Relaxed surfaces of Pt2B (Pnnm)

Miller indices refer to the conventional cell with roughly a = 4.3 Å, b = 5.6 Å, c = 3.3 Å. A slab's termination, or an adsorbate's site, needn't be the most stable one. Unless it was free, the lattice is the bulk crystal's, which may come from another functional.

A (110) slab (10 B and 20 Pt atoms), relaxed in r2SCAN:
30
Lattice="3.2909 0 0 0 7.0503 0 0 0 30.5439" pbc="T T F"
Pt 0 6.256 7.291
Pt 1.645 1.283 8.145
B 0 2.606 8.538
B 1.645 6.125 8.561
Pt 1.645 3.944 8.655
Pt 0 5.873 9.972
Pt 0 1.639 10.483
Pt 1.645 3.73 11.569
B 1.645 1.578 11.88
B 0 5.089 11.945
Pt 1.645 6.473 12.188
Pt 0 1.449 13.279
Pt 0 4.192 13.88
Pt 1.645 6.258 14.991
B 0 0.579 15.272
B 1.645 4.105 15.272
Pt 1.645 1.951 15.553
Pt 0 4.018 16.663
Pt 0 6.76 17.264
Pt 1.645 1.736 18.356
B 0 3.12 18.599
B 1.645 6.631 18.664
Pt 1.645 4.479 18.975
Pt 0 6.57 20.061
Pt 0 2.336 20.572
Pt 1.645 4.265 21.888
B 1.645 2.084 21.983
B 0 5.603 22.006
Pt 1.645 6.926 22.399
Pt 0 1.954 23.253

A (120) slab (20 B and 40 Pt atoms), relaxed in r2SCAN:
60
Lattice="6.5819 0 0 0 10.1734 0 0 0 25.9514" pbc="T T F"
B 1.645 0.098 7.832
Pt 1.645 8.247 8.067
Pt 4.936 8.217 8.086
Pt 3.306 3.138 8.307
Pt 6.567 3.138 8.307
B 3.301 6.931 8.294
B 6.572 6.931 8.294
Pt 3.483 0.39 8.417
Pt 6.39 0.39 8.417
Pt 4.936 5.543 8.445
Pt 1.645 5.558 8.475
B 1.645 3.652 9.481
B 4.936 3.696 9.51
Pt 1.645 1.704 10.437
Pt 4.936 1.728 10.432
B 0.013 0.305 10.541
B 3.278 0.305 10.541
Pt 0 6.839 10.492
Pt 3.291 6.839 10.492
Pt 4.936 9.142 10.801
Pt 0.006 4.089 10.872
Pt 3.285 4.089 10.872
Pt 1.645 9.121 10.873
B 1.645 7.161 11.838
B 4.936 7.204 11.84
Pt 3.293 0.248 12.755
Pt 6.579 0.248 12.755
Pt 1.645 5.305 12.896
Pt 4.936 5.324 12.89
B 0 3.927 12.976
B 3.291 3.927 12.976
Pt 1.645 2.529 13.061
Pt 4.936 2.548 13.056
Pt 0.002 7.605 13.197
Pt 3.288 7.605 13.197
B 1.645 0.649 14.112
B 4.936 0.692 14.113
Pt 3.297 3.765 15.079
Pt 6.576 3.765 15.079
Pt 1.645 8.884 15.15
Pt 4.936 8.906 15.078
B 3.304 7.548 15.41
B 6.569 7.548 15.41
Pt 0 1.014 15.459
Pt 3.291 1.014 15.459
Pt 1.645 6.125 15.519
Pt 4.936 6.149 15.514
B 1.645 4.157 16.441
B 4.936 4.201 16.471
Pt 1.645 2.31 17.506
Pt 4.936 2.295 17.477
Pt 0.192 7.463 17.534
Pt 3.099 7.463 17.534
Pt 0.015 4.715 17.644
Pt 3.276 4.715 17.644
B 0.01 0.922 17.657
B 3.281 0.922 17.657
Pt 1.645 9.809 17.865
Pt 4.936 9.78 17.884
B 4.936 7.755 18.12

A (101) slab (10 B and 20 Pt atoms), relaxed in r2SCAN:
30
Lattice="5.3629 0 0 0 5.637 0 0 0 25.9339" pbc="T T F"
Pt 2.496 3.644 7.419
Pt 5.177 4.811 7.419
B 0.612 2.876 7.762
B 3.294 5.58 7.762
Pt 1.569 0.998 8.289
Pt 4.251 1.821 8.289
Pt 0.44 3.685 9.792
Pt 3.121 4.77 9.792
B 1.277 0.003 10.35
B 3.959 2.816 10.35
Pt 4.858 0.95 11.004
Pt 2.177 1.869 11.004
Pt 3.806 3.732 12.321
Pt 1.125 4.723 12.321
B 4.667 0 12.967
B 1.986 2.819 12.967
Pt 2.847 0.914 13.612
Pt 0.166 1.905 13.612
Pt 1.795 3.768 14.93
Pt 4.476 4.687 14.93
B 0.013 2.821 15.584
B 2.695 5.634 15.584
Pt 0.851 0.867 16.142
Pt 3.532 1.952 16.142
Pt 5.084 3.816 17.645
Pt 2.403 4.639 17.645
B 0.678 0.057 18.172
B 3.36 2.761 18.172
Pt 4.158 0.826 18.515
Pt 1.476 1.993 18.515

A (111) slab (20 B and 40 Pt atoms), relaxed in r2SCAN:
60
Lattice="5.3629 0 0 -1.3239 12.4142 0 0 0 26.0191" pbc="T T F"
Pt 4.546 3.725 8.004
Pt -0.068 6.484 8.019
B 4.355 8.371 8.195
Pt 0.836 9.244 8.185
Pt 3.601 0.603 8.275
Pt 3.532 10.419 8.308
B 2.86 2.674 8.447
B -1.153 12.332 8.361
Pt 0.915 1.798 8.517
Pt 1.886 4.584 8.546
Pt 2.618 7.298 8.467
B 1.629 11.064 8.917
B -0.061 4.97 9.486
Pt 0.087 11.89 10.122
Pt 4.378 8.698 10.372
B 2.513 7.703 10.539
Pt 2.538 2.63 10.591
Pt 3.542 5.632 10.577
Pt 1.781 9.793 10.723
B 0.767 1.491 10.83
Pt 0.821 6.462 10.856
Pt 4.273 0.523 10.956
Pt -0.118 3.474 11.021
B -0.079 10.248 11.648
B 3.367 4.034 11.982
Pt 2.477 7.702 12.681
Pt 3.491 10.785 12.662
B 4.005 0.384 13.01
Pt 0.517 1.513 13.006
Pt 1.522 4.596 12.955
B 0.662 6.591 13.01
Pt 0.807 11.669 13.013
Pt -0.198 8.586 13.064
Pt 4.21 5.48 13.338
Pt 3.196 2.397 13.357
B 3.32 9.149 14.037
B 1.403 2.934 14.371
Pt 1.442 9.708 14.999
Pt 3.738 0.245 15.063
Pt 0.503 6.72 15.163
B 0.557 11.691 15.189
Pt 4.906 3.389 15.296
Pt 3.145 7.55 15.442
Pt 4.149 10.552 15.428
B 4.174 5.48 15.48
Pt 2.309 4.484 15.648
Pt 1.237 1.292 15.897
B 1.385 8.213 16.533
B 5.057 2.118 17.102
Pt -0.562 8.599 17.473
Pt 0.409 11.385 17.502
Pt 4.069 5.884 17.552
B 3.827 10.508 17.572
Pt 4.41 0.165 17.745
B 2.477 0.85 17.658
Pt 3.155 2.763 17.711
Pt 0.488 3.939 17.834
B 2.332 4.811 17.824
Pt 1.392 6.698 18
Pt 2.14 9.457 18.015
